Crystal record: Na5CuO4 (C2/m)

Na5CuO4 was derived from Li5CuO4 (C2/m; itself a constructed crystal) by replacing Li by Na.

r2SCAN: meta-GGA DFT (our DFT code), gave the structure
G0W0@HSE06: many-body GW (VASP), at the r2SCAN geometry
PBEsol: plane-wave DFT (our DFT code), relaxed for itself

Computing times, on virtual CPUs of a shared AMD EPYC server
Method | k-points | One run
r2SCAN (our DFT code) | 7×7×6 | 69 s on 1 CPU
PBEsol (our DFT code) | 7×7×6 | 40 s on 1 CPU
r2SCAN-L (VASP) | 7×7×6 | not given
r2SCAN+D3(BJ) (our DFT code) | 7×7×6 | 33 s on 1 CPU
HSE12s (our DFT code) | 4×4×4 | 62 s on 1 CPU
HSE06 (our DFT code) | 4×4×4 | 55 s on 1 CPU
G0W0@HSE06 (VASP) | 3×3×2 | not given
evGW@r2SCAN (VASP) | 3×3×2 | not given
RPA@r2SCAN (VASP) | n/a | not given
PBEsol+DMFT (w2dynamics) | 8×6×8 | not given
One run is the wall time to compute the 10-atom cell from scratch, at fixed geometry with those k-points, plus any analysis of its bands, orbitals and charges, which differs between methods. The RPA's time for a cell covers about twenty starts of its program, on the primitive cell and several k-meshes, which count as one run. DMFT's k-points and times are for primitive cells, which can have fewer atoms, and one run covers its bands and all the iterations of its loop.

The G0W0@HSE06 gap is rough, as its basis and k-mesh aren't fully converged.

The crystal is monoclinic (C2/m). Its primitive cell in extended XYZ format, in Å:
10
Lattice="-4.9804 -0.8173 2.5745 4.9804 -0.8173 2.5745 0 5.4135 -0.2027" pbc="T T T"
Na 0 0 0
Na -2.011 -0.817 2.575
Na 2.011 -0.817 2.575
Na -3.128 1.889 2.473
Na 3.128 1.889 2.473
O -1.326 2.746 3.501
O 1.326 1.033 1.446
O -1.326 1.033 1.446
O 1.326 2.746 3.501
Cu 0 1.889 2.473

Band gap (eV): r2SCAN gives 1.18, G0W0@HSE06 gives 3.59, PBEsol gives 0.84
Formation energy (eV/atom): r2SCAN gives −1.264, PBEsol gives −1.135
Volume per atom (Å³): r2SCAN gives 13.72, PBEsol gives 13.80
Bulk modulus (GPa): PBEsol gives 56
Harmonic-mean electron mass (m_e): r2SCAN gives 1.419, PBEsol gives 1.469
Shear modulus (GPa): PBEsol gives 22

In r2SCAN the gap is indirect; the valence edge is mainly O p; the conduction edge is mainly O p and Cu d. evGW@r2SCAN tends to overestimate gaps. The self-consistent evGW@r2SCAN in the program VASP gives a band gap of 3.84 eV. Dynamical mean-field theory (PBEsol+DMFT in w2dynamics; U = 9.4 eV and J = 0.98 eV on Cu d; a static U of 8 eV on O p) describes the paramagnet at 600 K. Such results depend on U and J, and a gap is typically 0.6 eV off. The paramagnet is an insulator, whose states are 14% Cu d just below the gap and 30% just above. It has a gap of about 2.0 eV and no large unscreened d moment.

At 0 K, r2SCAN finds no imaginary vibration at the zone centre. The RPA's numerical error is about 5 meV per atom in a crystal with a clear gap and 15 in one without, or at times three times that, so it doesn't resolve smaller differences. In RPA@r2SCAN (VASP), at the r2SCAN geometry, this crystal's formation energy from the elements is −1.303 eV/atom.